Relaxed surfaces of Er6CoBr10 (P-1)

Miller indices refer to the conventional cell with roughly a = 7.2 Å, b = 8.9 Å, c = 9.0 Å, alpha = 108.0°, beta = 97.1°, gamma = 105.1°. A slab's termination, or an adsorbate's site, needn't be the most stable one. Unless it was free, the lattice is the bulk crystal's, which may come from another functional.

A (001) slab (20 Br, 2 Co and 12 Er atoms, net moment 2 μB), relaxed in r2SCAN+rVV10:
34
Lattice="7.1093 0 0 -2.3506 8.4492 0 0 0 31.2013" pbc="T T F"
Br 2.519 6.005 7.684
Br -0.976 4.17 8.522
Br 2.495 2.198 9.167
Er 4.621 6.394 9.449
Br 5.976 0.539 10.013
Er 1.586 4.679 9.964
Br 0.084 7.097 10.738
Er 4.608 3.096 10.76
Co 3.635 5.24 11.473
Br 0.056 3.387 12.195
Er 2.648 7.375 12.197
Br 3.676 1.497 12.945
Er -1.425 5.809 12.951
Er 2.585 4.063 13.515
Br 4.772 8.265 13.772
Br 1.126 6.347 14.409
Br 4.764 4.486 15.319
Br 1.344 2.762 15.882
Br 4.982 0.902 16.792
Br -1.015 7.432 17.429
Er 3.523 3.185 17.686
Er 0.424 1.439 18.251
Br 2.432 5.751 18.256
Br -1.057 3.861 19.006
Er 1.109 8.322 19.004
Co 2.473 2.008 19.728
Er 1.5 4.152 20.441
Br 6.024 0.151 20.463
Er 4.522 2.569 21.237
Br 0.132 6.709 21.188
Er 1.487 0.854 21.753
Br 3.613 5.05 22.034
Br -0.025 3.078 22.679
Br 3.589 1.243 23.518

A (010) slab (20 Br, 2 Co and 12 Er atoms, net moment 2 μB), relaxed in r2SCAN+rVV10:
34
Lattice="7.1093 0 0 1.1365 8.8463 0 0 0 30.4674" pbc="T T F"
Br 3.674 4.193 7.628
Br 4.813 0.411 8.363
Er 5.699 2.95 9.08
Br 7.261 5.381 9.166
Br 1.172 1.737 9.794
Er 2.705 4.238 10.215
Br 3.596 6.933 10.587
Er 3.74 0.741 10.912
Co 4.758 3.088 11.299
Er 5.789 5.417 11.639
Br 7.042 8.077 12.013
Er 6.813 1.928 12.38
Br 1.227 4.439 12.749
Br 2.256 0.753 13.376
Er 3.78 3.186 13.552
Br 4.706 5.812 14.241
Br 5.904 2.05 14.961
Br 1.263 7.167 15.506
Br 2.461 3.405 16.227
Er 3.387 6.031 16.915
Br 4.911 8.464 17.091
Br 5.94 4.778 17.718
Er 7.463 7.289 18.087
Br 7.234 1.14 18.454
Er 1.377 3.8 18.829
Co 2.409 6.129 19.168
Er 3.427 8.476 19.556
Br 3.571 2.284 19.88
Er 4.462 4.979 20.253
Br 5.995 7.48 20.673
Br 7.015 3.836 21.301
Er 1.468 6.267 21.388
Br 2.354 8.806 22.104
Br 3.493 5.024 22.84

A (011) slab (30 Br, 3 Co and 18 Er atoms, net moment 3 μB), relaxed in r2SCAN+rVV10:
51
Lattice="7.1093 0 0 -1.2141 14.2831 0 0 0 32.2631" pbc="T T F"
Br 1.307 12.687 7.594
Br 6.111 0.312 8.22
Br 2.501 2.352 8.605
Er 3.338 12.475 9.483
Er 0.361 14.227 9.69
Er 4.606 1.64 10.264
Br 2.457 9.96 10.284
Br 5.925 11.875 10.732
Co 2.404 13.82 11.255
Br 0.071 1.467 11.719
Br 3.616 3.424 12.23
Er 1.369 11.641 12.216
Br 0.149 5.292 12.478
Er 4.451 13.431 12.798
Er 2.631 0.848 13.082
Br 3.781 7.209 13.092
Br 0.104 9.235 13.416
Br 3.53 10.994 13.982
Er 2.254 5.086 14.309
Br -0.106 13.008 14.271
Er 6.324 6.78 14.598
Br 4.756 0.675 14.884
Er 2.298 8.554 15.126
Br 1.317 2.523 15.175
Br 4.806 4.481 15.667
Co 1.272 6.42 16.132
Br 4.846 8.36 16.596
Er 0.245 4.286 17.137
Br 1.226 10.318 17.088
Br 4.896 12.166 17.379
Er 3.329 6.06 17.665
Er 0.29 7.754 17.954
Br 1.435 14.116 17.992
Br 6.123 1.847 18.281
Br 2.439 3.606 18.847
Br 5.871 5.632 19.171
Er -0.088 11.993 19.181
Er 3.987 13.693 19.465
Br 2.395 7.549 19.785
Er 1.174 1.199 20.047
Br 6.036 9.416 20.033
Br 2.472 11.374 20.545
Co -1.075 13.304 21.008
Br 3.727 0.966 21.531
Br 0.087 2.881 21.979
Er 5.046 11.2 21.999
Er 0.968 12.896 22.573
Er 6.315 0.366 22.78
Br 0.042 10.489 23.658
Br 3.542 12.528 24.043
Br 1.236 0.154 24.669

A (01-1) slab (20 Br, 2 Co and 12 Er atoms, net moment 2 μB), relaxed in r2SCAN+rVV10:
34
Lattice="7.1093 0 0 3.487 9.7616 0 0 0 30.3092" pbc="T T F"
Br 8.225 6.015 7.69
Br 2.219 2.393 8.939
Er 7.257 4.149 9.503
Br 4.658 5.627 9.602
Er 9.176 6.924 10.163
Br 7.135 8.808 10.288
Br 5.743 2.176 10.907
Er 3.168 3.636 11.258
Co 8.23 5.224 11.589
Er 6.184 6.782 11.893
Br 3.623 8.3 12.161
Br 2.283 1.678 12.967
Er 7.262 3.479 13.021
Br 4.704 4.848 13.527
Er 9.283 6.324 13.667
Br 7.092 8.058 14.293
Br 5.943 1.456 14.768
Br 8.198 4.48 15.541
Br 3.426 7.64 16.016
Er 8.345 9.373 16.642
Br 2.328 1.088 16.782
Er 6.879 2.457 17.289
Br 4.749 4.258 17.343
Br 6.896 7.397 18.149
Er 4.335 8.915 18.416
Co 5.91 0.713 18.72
Er 3.863 2.3 19.051
Br 8.398 3.76 19.402
Br 3.384 6.89 20.021
Er 8.452 8.774 20.147
Br 2.374 0.31 20.707
Er 6.884 1.788 20.806
Br 4.812 3.543 21.37
Br 9.403 9.683 22.619
